Relaxed structures: amorphous Al65Ta29Hf6 oxide

A learned potential made each cell by melting and quenching, and DFT then relaxed it at 0 K.

A cell of the glass, with its volume free (Al22Hf2O62Ta10), relaxed in r2SCAN+rVV10:
96
Lattice="10.3078 0 0 0 10.3078 0 0 0 10.3078" pbc="T T T"
O 7.5 1.66 0.024
Al 3.668 9.706 0.099
O 9.249 5.14 0.173
O 8.565 7.426 0.204
Al 2.589 4.753 0.291
Al 10.24 6.646 0.317
Al 1.146 1.331 0.379
O 4.341 5.083 0.524
O 6.899 4.404 0.6
O 2.925 8.127 0.579
O 6.085 7.08 0.725
O 9.976 0.389 0.776
Al 6.516 8.795 0.842
Al 7.646 6.053 0.873
O 2.642 0.49 1.008
O 4.852 2.546 0.989
O 5.135 9.856 1.224
O 7.91 9.63 1.512
Al 5.419 4.138 1.605
O 9.098 2.832 1.666
Al 8.393 1.081 1.815
O 1.838 4.436 1.81
Al 1.817 8.06 1.922
O 0.181 7.304 2.013
Al 5.109 1.147 2.054
O 1.184 1.991 2.07
Al 0.348 3.478 2.554
O 8.136 5.794 2.55
O 6.72 1.588 2.676
Al 2.222 0.778 2.854
O 2.633 6.937 2.996
O 1.805 9.359 3.133
O 5.396 4.454 3.295
O 9.113 0.59 3.443
O 3.908 1.359 3.376
Al 2.076 5.303 3.433
O 0.307 5.106 3.472
Ta 9.38 6.567 3.678
O 8.123 7.972 3.876
O 4.141 8.852 4.009
O 9.979 2.962 4.13
O 2.598 3.738 4.091
Al 8.283 9.584 4.264
Al 6.687 1.508 4.431
O 1.714 1.31 4.617
O 6.57 10.047 4.565
Ta 2.412 8.06 4.705
O 0.434 7.838 4.841
Al 5.569 4.978 4.934
Ta 10.081 1.441 5.041
Ta 3.491 2.513 5.049
O 2.219 6.112 5.108
O 5.921 6.729 5.283
O 5.436 2.313 5.364
O 7.974 2.115 5.466
Ta 5.32 8.675 5.464
O 9.124 6.095 5.653
O 9.11 10.013 5.768
O 4.16 4.404 5.935
O 6.858 4.557 6.115
O 3.744 7.695 6.194
O 1.924 9.533 6.157
Al 10.288 7.247 6.507
O 4.563 10.189 6.476
O 0.073 2.054 6.841
Hf 7.381 6.563 6.849
O 6.789 8.568 6.77
O 2.866 2.048 6.886
Hf 2.99 5.783 6.93
Ta 6.972 2.832 7.036
Al 8.211 9.609 7.258
Ta 2.944 0.049 7.422
O 1.571 4.419 7.374
O 7.092 0.873 7.539
O 1.419 7.098 7.518
O 8.954 7.819 7.507
Ta 1.248 2.754 8.096
O 8.285 3.429 8.252
O 5.573 2.936 8.358
O 6.47 6.087 8.514
O 9.281 10.223 8.527
O 3.71 6.469 8.726
O 3.142 9.037 8.744
O 1.773 0.968 8.882
Al 6.459 0.686 9.166
Al 2.162 7.521 9.223
O 4.614 0.731 9.291
O 2.804 3.317 9.514
O 7.008 9.342 9.51
Al 4.368 2.5 9.572
O 0.165 2.749 9.736
Al 5.175 6.225 9.696
O 0.512 8.276 9.875
O 1.493 6.002 10.031
Ta 9.159 9.285 10.088
Ta 8.528 3.381 10.203

A cell of the glass, with its volume free (Al24Hf2O65Ta10), relaxed in r2SCAN+rVV10:
101
Lattice="10.6415 0 0 0 10.6415 0 0 0 10.6415" pbc="T T T"
O 2.86 8.7 0.169
Hf 1.05 2.437 0.284
O 9.978 1.393 0.362
O 0.675 4.395 0.472
O 4.37 0.082 0.709
O 0.296 7.506 0.726
O 4.511 5.182 0.813
Al 3.469 6.796 0.848
Al 9.657 4.866 0.906
O 4.994 7.837 0.988
O 8.21 7.492 1.323
Al 9.627 8.758 1.333
Al 8.612 0.972 1.412
O 8.553 3.638 1.362
O 0.702 9.822 1.352
Ta 2.557 10.301 1.607
O 1.964 1.551 1.847
Ta 6.638 8.592 1.758
O 8.295 9.901 1.759
O 7.053 1.587 2.039
Al 5.352 0.932 2.108
O 2.354 6.425 2.147
O 4.738 2.617 2.299
Al 4.785 4.436 2.418
O 9.898 5.784 2.356
Al 0.681 6.984 2.368
O 5.84 9.915 2.842
O 2.951 4.029 2.878
O 6.551 4.554 2.928
O 9.573 1.763 2.958
Al 3.093 2.278 3.047
Al 8.581 6.821 2.998
O 2.83 9.054 3.03
O 3.786 0.599 3.149
Ta 7.752 3.156 3.051
O 9.92 8.191 3.117
O 6.846 7.302 3.34
O 4.463 5.756 3.71
Ta 2.421 5.448 4.05
O 1.232 7.054 4.127
O 0.76 4.444 4.212
O 1.904 2.043 4.33
Ta 0.103 2.36 4.434
O 9.018 3.756 4.425
Ta 4.02 9.678 4.499
O 6.857 2.317 4.599
Al 5.678 6.655 4.598
O 8.989 6.494 4.724
Al 10.368 7.693 4.847
O 4.996 8.2 4.971
O 5.082 0.403 5.456
O 10.486 0.925 5.535
Ta 9.883 5.004 5.721
O 7.983 10.619 5.728
O 2.953 4.986 5.787
O 3.006 9.621 6.004
Ta 6.607 1.183 6.052
O 10.391 8.856 6.178
O 0.17 3.316 6.3
O 5.9 6.059 6.332
O 0.279 6.458 6.322
Al 9.593 10.419 6.418
O 8.729 4.904 7.12
O 6.229 2.869 7.228
O 2.632 7.294 7.174
Al 0.905 7.871 7.289
Al 5.745 4.565 7.407
Al 2.814 5.586 7.415
Al 3.347 8.897 7.642
O 2.705 2.081 7.685
Al 1.221 3.078 7.679
Al 6.194 7.104 7.905
O 6.733 0.463 7.985
O 7.485 8.303 7.99
O 9.352 0.238 8.132
O 1.628 9.344 8.148
O 1.447 4.756 8.231
O 4.196 4.797 8.267
O 4.778 7.953 8.584
O 6.7 5.507 8.66
O 4.085 10.237 8.724
Al 8.318 4.773 8.799
O 0.462 7.297 8.891
Al 6.725 1.98 8.967
O 0.272 2.426 8.97
O 8.189 3.019 9.006
Ta 7.865 9.772 9.106
Ta 3.499 1.367 9.2
Al 9.361 1.659 9.327
O 5.148 2.218 9.618
Al 0.787 5.732 9.705
O 9.497 5.43 9.876
Al 3.686 4.6 10.001
Hf 0.907 8.991 9.976
O 2.599 6.038 10.082
O 9.43 9.249 10.124
O 1.999 0.551 10.192
O 7.78 0.914 10.152
O 2.856 3.053 10.197
Al 4.649 9.113 10.152
O 6.496 9.287 10.421

A cell of the glass, with its volume free (Al23Hf2O66Ta11), relaxed in r2SCAN+rVV10:
102
Lattice="10.684 0 0 0 10.684 0 0 0 10.684" pbc="T T T"
O 8.251 0.408 0.205
Al 2.438 4.911 0.336
O 3.591 9.493 0.296
Ta 2.348 8.037 0.423
Al 7.228 9.709 0.68
O 7.743 8.071 0.898
O 1.863 3.343 1
O 8.034 5.539 1.144
Ta 4.271 0.353 1.207
O 1.379 6.234 1.207
Al 8.902 4.027 1.32
Al 4.747 6.549 1.403
O 0.967 8.815 1.453
O 3.864 4.962 1.673
O 5.907 10.3 1.685
O 0.076 1.878 1.757
Ta 0.469 10.626 1.786
O 3.531 7.713 2.114
O 2.533 0.277 2.183
O 7.761 3.081 2.267
O 9.407 10.181 2.283
O 4.457 2.07 2.368
Al 7.794 6.884 2.359
O 10.253 4.421 2.466
Al 0.937 3.229 2.558
O 5.971 6.831 2.582
O 9.59 7.17 2.564
Ta 0.378 6.198 2.892
Ta 3.82 3.668 3.067
O 1.857 4.638 3.433
O 5.599 4.328 3.545
O 2.127 2.38 3.693
O 0.633 0.091 3.801
Al 3.123 7.93 3.821
Al 2.4 0.559 3.971
Ta 7.044 2.87 4.019
O 1.408 7.443 4.027
O 7.958 1.155 4.103
Al 5.888 6.089 4.222
O 7.655 6.49 4.159
Ta 9.298 10.607 4.194
O 8.474 9.041 4.544
O 3.096 9.578 4.485
O 4.133 6.695 4.589
O 10.273 5.927 4.925
O 5.665 2.111 5.115
Al 1.722 3.807 5.15
O 3.666 3.835 5.12
O 8.064 3.8 5.185
O 0.001 3.267 5.318
Al 8.414 7.454 5.424
O 3.092 1.043 5.573
O 2.023 5.513 5.841
O 9.975 0.428 5.984
Al 4.215 2.333 6.044
Al 9.477 4.543 5.969
Al 3.897 5.51 5.957
O 5.723 5.518 5.964
Ta 0.87 6.953 6.11
O 6.858 7.894 6.355
O 9.753 8.231 6.487
O 2.23 8.15 6.553
Hf 2.956 9.987 6.594
O 8.534 6.008 6.716
O 1.951 3.11 6.787
Hf 0.242 2.108 7.194
Al 6.849 6.123 7.186
Al 9.468 9.94 7.211
O 4.758 9.965 7.365
O 7.697 10.209 7.454
O 1.349 0.007 7.645
O 9.928 3.861 7.663
O 3.611 5.144 7.679
O 4.166 2.491 7.773
O 0.255 6.369 7.774
Ta 6.224 8.882 7.886
Al 9.427 7.315 8.248
O 4.99 7.393 8.166
O 9.54 1.029 8.412
Al 2.588 3.66 8.383
O 6.398 5.036 8.534
O 7.57 7.487 8.702
O 9.887 9.108 8.758
O 1.297 2.398 9.002
Ta 7.81 0.724 9.135
O 6.708 2.196 9.095
Ta 4.783 5.744 9.131
Al 10.421 4.804 9.163
Al 0.724 9.967 9.151
Al 4.996 2.542 9.28
O 1.53 4.815 9.456
O 1.692 8.542 9.458
O 9.337 6.155 9.637
O 6.54 9.821 9.63
O 4.008 3.972 9.842
O 4.43 1.325 10.37
Al 7.725 6.636 10.406
O 0.663 0.4 10.547
O 9.897 3.571 10.527
O 3.424 6.476 10.488
Al 0.61 2.358 10.654
O 5.861 6.423 10.661

A cell of the glass, with its volume free (Al22Hf2O62Ta10), relaxed in r2SCAN+rVV10:
96
Lattice="10.3608 0 0 0 10.3608 0 0 0 10.3608" pbc="T T T"
Al 3.262 3.423 0.099
Al 3.267 6.259 0.051
O 7.632 3.804 0.194
Al 9.486 4.173 0.368
Hf 5.138 8.723 0.918
O 0.606 8.845 0.963
O 8.373 9.908 0.971
Ta 6.971 5.412 1.11
O 5.616 0.526 1.159
O 2.859 4.802 1.347
Al 2.325 0.774 1.405
O 8.862 5.681 1.393
O 3.64 7.33 1.431
O 3.487 2.138 1.463
O 6.219 7.05 1.55
O 0.288 3.891 1.687
O 3.248 9.72 1.941
Al 7.196 0.201 2.147
O 0.845 0.926 2.423
Al 5.029 1.772 2.423
O 5.902 4.373 2.407
Ta 9.903 9.574 2.361
O 1.094 6.635 2.479
O 6.831 1.858 2.795
Ta 1.553 4.665 2.777
Ta 2.365 8.14 2.75
O 6.302 9.135 2.795
Al 9.497 6.313 2.986
O 8.942 8.011 3.042
O 8.662 0.34 3.273
O 0.946 9.047 3.614
O 7.754 6.024 3.674
O 2 3.164 3.764
Al 7.102 7.832 3.775
O 4.483 1.607 4.037
Al 0.954 1.775 3.967
O 10.312 5.192 4.102
Al 8.046 1.774 4.165
Ta 6.299 4.812 4.21
O 3.46 7.815 4.185
O 5.7 6.735 4.612
O 9.748 2.154 4.715
O 2.341 5.607 4.829
O 7.244 3.377 5.033
O 4.659 4.529 5.039
O 1.857 1.035 5.255
O 7.604 8.608 5.364
O 7.464 0.912 5.54
Ta 3.95 6.399 5.536
Al 0.782 5.39 5.716
Hf 3.785 1.728 5.814
O 0.011 9.519 6.209
Al 6.634 9.992 6.442
Al 10.018 2.35 6.475
O 0.652 3.767 6.455
O 10.21 6.731 6.489
Al 6.948 2.355 6.581
Al 1.456 0.024 6.728
Ta 9.029 8.349 6.709
O 3.298 0.013 6.814
O 5.517 1.187 6.803
O 3.176 7.563 6.794
O 3.552 3.301 7.143
O 5.482 8.74 7.195
O 5.079 5.861 7.277
O 8.559 2.421 7.373
O 0.85 1.515 7.548
O 1.801 5.503 7.501
O 7.77 6.903 7.48
O 7.915 9.634 7.677
Al 1.938 3.734 7.751
O 6.493 3.495 7.905
Ta 3.663 8.939 8.069
Al 4.864 4.096 8.256
O 1.754 9.213 8.264
Ta 6.207 7.139 8.377
Ta 0.492 6.465 8.545
O 9.847 8.122 8.673
Al 7.878 2.761 9.042
O 9.747 0.204 9.285
Al 0.531 1.672 9.341
O 9.807 5.206 9.306
O 7.085 1.163 9.386
O 1.791 3.123 9.419
O 4.296 7.564 9.42
O 3.789 4.89 9.454
Al 8.064 9.987 9.495
O 4.39 10.064 9.506
O 4.679 2.686 9.599
Al 0.635 9.413 9.643
O 6.366 5.781 9.696
O 6.683 8.604 9.738
Al 5.38 1.128 9.789
O 9.552 2.683 9.794
O 1.696 6.845 9.881
O 1.656 0.582 10.191
